Relaxed crystal structures

Zr15MoO6N18 (R3), relaxed in r2SCAN:
{"group": "R3", "cell": {"a": 14.259, "c": 8.832}, "sites": [["Mo", "3a", 0, 0, 0.0226], ["Zr", "9b", 0.4994, -0.0013, 0], ["Zr", "9b", 0.7793, 0.0097, 0.9735], ["Zr", "9b", 0.2202, 0.9868, 0.0168], ["Zr", "9b", 0.8982, 0.8232, 0.3671], ["Zr", "9b", 0.1024, 0.1771, 0.6395], ["N", "9b", 0.9272, 0.0675, 0.116], ["N", "9b", 0.0787, 0.9289, 0.8834], ["N", "9b", 0.8361, 0.9342, 0.3887], ["N", "9b", 0.1642, 0.0662, 0.6104], ["N", "9b", 0.1859, 0.3237, 0.0881], ["N", "9b", 0.816, 0.6771, 0.9133], ["O", "9b", 0.7265, 1.0001, 0.7393], ["O", "9b", 0.2728, 0.0016, 0.2591]]}

CrZr15O6N18 (R3), relaxed in r2SCAN:
{"group": "R3", "cell": {"a": 14.25, "c": 8.81}, "sites": [["Cr", "3a", 0, 0, 0.036], ["Zr", "9b", 0.4995, 0.9985, 0], ["Zr", "9b", 0.7802, 0.0092, 0.9721], ["Zr", "9b", 0.2193, 0.9853, 0.0155], ["Zr", "9b", 0.8986, 0.8238, 0.3678], ["Zr", "9b", 0.1026, 0.1773, 0.6417], ["N", "9b", 0.9326, 0.0641, 0.1148], ["N", "9b", 0.0805, 0.9277, 0.8832], ["N", "9b", 0.8359, 0.9341, 0.3881], ["N", "9b", 0.164, 0.0661, 0.6098], ["N", "9b", 0.187, 0.3243, 0.0891], ["N", "9b", 0.8166, 0.6777, 0.9155], ["O", "9b", 0.7265, 0.0007, 0.7398], ["O", "9b", 0.2724, 0.0027, 0.2584]]}

CrZr15O7N17 (P1), relaxed in r2SCAN:
{"group": "P1", "cell": {"a": 8.736, "b": 8.788, "c": 8.697, "alpha": 109.68, "beta": 108.95, "gamma": 109.36}, "sites": [["Cr", "1a", 0.0055, 0.0452, 0.0068], ["Zr", "1a", 0.4985, 0.4991, -0.0003], ["Zr", "1a", 0.4997, 0.0008, 0.4984], ["Zr", "1a", -0.0016, 0.501, 0.4986], ["Zr", "1a", 0.7442, 0.2044, 0.9606], ["Zr", "1a", 0.2068, 0.9685, 0.7656], ["Zr", "1a", 0.9669, 0.7596, 0.2125], ["Zr", "1a", 0.2425, 0.7913, 0.0355], ["Zr", "1a", 0.7923, 0.0301, 0.2357], ["Zr", "1a", 0.0318, 0.2404, 0.7785], ["Zr", "1a", 0.2585, 0.2834, 0.5325], ["Zr", "1a", 0.2973, 0.5508, 0.2697], ["Zr", "1a", 0.5348, 0.2584, 0.2847], ["Zr", "1a", 0.7413, 0.7133, 0.4642], ["Zr", "1a", 0.7096, 0.4575, 0.7384], ["Zr", "1a", 0.462, 0.7393, 0.715], ["N", "1a", 0.046, 0.2591, 0.054], ["N", "1a", 0.2498, 0.04, 0.04], ["N", "1a", 0.0424, 0.0331, 0.2511], ["O", "1a", 0.9651, 0.7025, 0.9564], ["N", "1a", 0.746, 0.9586, 0.955], ["N", "1a", 0.9548, 0.9698, 0.7436], ["N", "1a", 0.2241, 0.4866, 0.453], ["N", "1a", 0.4878, 0.4564, 0.2266], ["N", "1a", 0.457, 0.2239, 0.4873], ["N", "1a", 0.7753, 0.5144, 0.5473], ["N", "1a", 0.5125, 0.5446, 0.7738], ["N", "1a", 0.5455, 0.7771, 0.5147], ["N", "1a", 0.2707, 0.2243, 0.7586], ["N", "1a", 0.2298, 0.7692, 0.2812], ["N", "1a", 0.7606, 0.2702, 0.2243], ["N", "1a", 0.7277, 0.7755, 0.238], ["N", "1a", 0.7759, 0.2376, 0.7332], ["N", "1a", 0.2367, 0.7276, 0.7755], ["O", "1a", 0.4663, 0.0147, 0.7459], ["O", "1a", 0.0094, 0.7391, 0.4663], ["O", "1a", 0.7342, 0.4649, 0.0134], ["O", "1a", 0.5312, 0.9851, 0.2563], ["O", "1a", 0.9862, 0.2583, 0.5305], ["O", "1a", 0.2534, 0.5279, 0.9881]]}

YZr15O12N13 (R3), relaxed in r2SCAN:
{"group": "R3", "cell": {"a": 14.554, "c": 8.666}, "sites": [["Y", "3a", 0, 0, 0.0267], ["Zr", "9b", 0.5032, 0.0059, -0.0059], ["Zr", "9b", 0.7657, 0.0101, 0.9793], ["Zr", "9b", 0.2321, 0.9805, 0.0208], ["Zr", "9b", 0.8993, 0.8394, 0.347], ["Zr", "9b", 0.111, 0.1918, 0.6462], ["N", "3a", 0, 0, 0.2904], ["O", "9b", 0.9055, 0.0762, 0.1081], ["O", "9b", 0.0887, 0.9291, 0.8861], ["O", "9b", 0.8168, 0.9369, 0.3986], ["O", "9b", 0.1554, 0.0592, 0.6034], ["N", "9b", 0.1905, 0.3314, 0.0846], ["N", "9b", 0.8076, 0.6715, 0.9145], ["N", "9b", 0.7327, 1.0001, 0.7378], ["N", "9b", 0.263, -0.0035, 0.2615]]}

Zr15WO9N16 (R3), relaxed in r2SCAN:
{"group": "R3", "cell": {"a": 14.357, "c": 8.755}, "sites": [["W", "3a", 0, 0, 0.0625], ["Zr", "9b", 0.5043, 0.0092, 0.9943], ["Zr", "9b", 0.7771, 0.0104, 0.9779], ["Zr", "9b", 0.2218, 0.9859, 0.016], ["Zr", "9b", 0.8992, 0.8343, 0.3564], ["Zr", "9b", 0.1018, 0.1784, 0.6501], ["N", "3a", 0, 0, 0.2802], ["N", "9b", 0.9171, 0.0753, 0.1092], ["N", "9b", 0.0782, 0.928, 0.8919], ["O", "9b", 0.8195, 0.9332, 0.3943], ["N", "9b", 0.1576, 0.0636, 0.6057], ["N", "9b", 0.1896, 0.3299, 0.0865], ["N", "9b", 0.81, 0.6729, 0.9139], ["O", "9b", 0.7298, 0.0017, 0.7383], ["O", "9b", 0.2655, -0.0023, 0.2644]]}

Zr15WO9N16 (R3), relaxed in PBEsol:
{"group": "R3", "cell": {"a": 14.256, "c": 8.729}, "sites": [["W", "3a", 0, 0, 0.055], ["Zr", "9b", 0.5008, 0.006, 0.9841], ["Zr", "9b", 0.7766, 0.0086, 0.9776], ["Zr", "9b", 0.2254, 0.9829, 0.0207], ["Zr", "9b", 0.8953, 0.8359, 0.3511], ["Zr", "9b", 0.1032, 0.1743, 0.6535], ["N", "3a", 0, 0, 0.2779], ["N", "9b", 0.9154, 0.0748, 0.1072], ["N", "9b", 0.0771, 0.93, 0.8927], ["O", "9b", 0.8184, 0.9334, 0.3996], ["N", "9b", 0.1578, 0.063, 0.6072], ["N", "9b", 0.1903, 0.3288, 0.0857], ["O", "9b", 0.8142, 0.6712, 0.9183], ["O", "9b", 0.7298, 0, 0.741], ["N", "9b", 0.268, 0.9969, 0.2604]]}

Zr15WO9N16 (P1), relaxed in r2SCAN:
{"group": "P1", "cell": {"a": 8.761, "b": 8.796, "c": 8.69, "alpha": 109.4, "beta": 108.92, "gamma": 109.41}, "sites": [["W", "1a", 0.0036, 0.0128, 0.0206], ["Zr", "1a", 0.4937, 0.5135, 0.0047], ["Zr", "1a", 0.5188, 0.0047, 0.5087], ["Zr", "1a", -0.002, 0.4995, 0.4736], ["Zr", "1a", 0.7856, 0.239, 0.9897], ["Zr", "1a", 0.2132, 0.9637, 0.761], ["Zr", "1a", 0.9545, 0.7133, 0.2035], ["Zr", "1a", 0.2454, 0.7852, 0.0295], ["Zr", "1a", 0.784, 0.023, 0.2514], ["Zr", "1a", 0.0287, 0.2418, 0.7784], ["Zr", "1a", 0.2482, 0.2841, 0.5377], ["Zr", "1a", 0.2597, 0.5433, 0.2486], ["Zr", "1a", 0.5271, 0.2415, 0.2816], ["Zr", "1a", 0.7458, 0.7181, 0.4748], ["Zr", "1a", 0.72, 0.4736, 0.7487], ["Zr", "1a", 0.4717, 0.7526, 0.724], ["N", "1a", -0.0016, 0.4976, 0.2271], ["N", "1a", 0.0621, 0.2484, 0.0537], ["N", "1a", 0.261, 0.0424, 0.0374], ["N", "1a", 0.0608, 0.0409, 0.2619], ["N", "1a", 0.96, 0.7215, 0.9579], ["N", "1a", 0.7467, 0.9588, 0.9648], ["N", "1a", 0.9505, 0.9619, 0.7337], ["O", "1a", 0.2486, 0.4831, 0.4688], ["O", "1a", 0.481, 0.4469, 0.2221], ["O", "1a", 0.4557, 0.2248, 0.4911], ["N", "1a", 0.7685, 0.5041, 0.5296], ["N", "1a", 0.5105, 0.5449, 0.7751], ["N", "1a", 0.5301, 0.7675, 0.5056], ["O", "1a", 0.2741, 0.2261, 0.7628], ["O", "1a", 0.243, 0.8018, 0.2909], ["O", "1a", 0.7302, 0.2433, 0.2125], ["N", "1a", 0.7319, 0.7631, 0.2373], ["N", "1a", 0.7799, 0.2445, 0.7398], ["N", "1a", 0.2337, 0.7247, 0.76], ["O", "1a", 0.4684, 0.0198, 0.7486], ["O", "1a", 0.0163, 0.7638, 0.485], ["O", "1a", 0.698, 0.4415, 0.988], ["N", "1a", 0.535, 0.9862, 0.2649], ["N", "1a", 0.9907, 0.257, 0.5229], ["N", "1a", 0.2516, 0.5309, 0.9928]]}
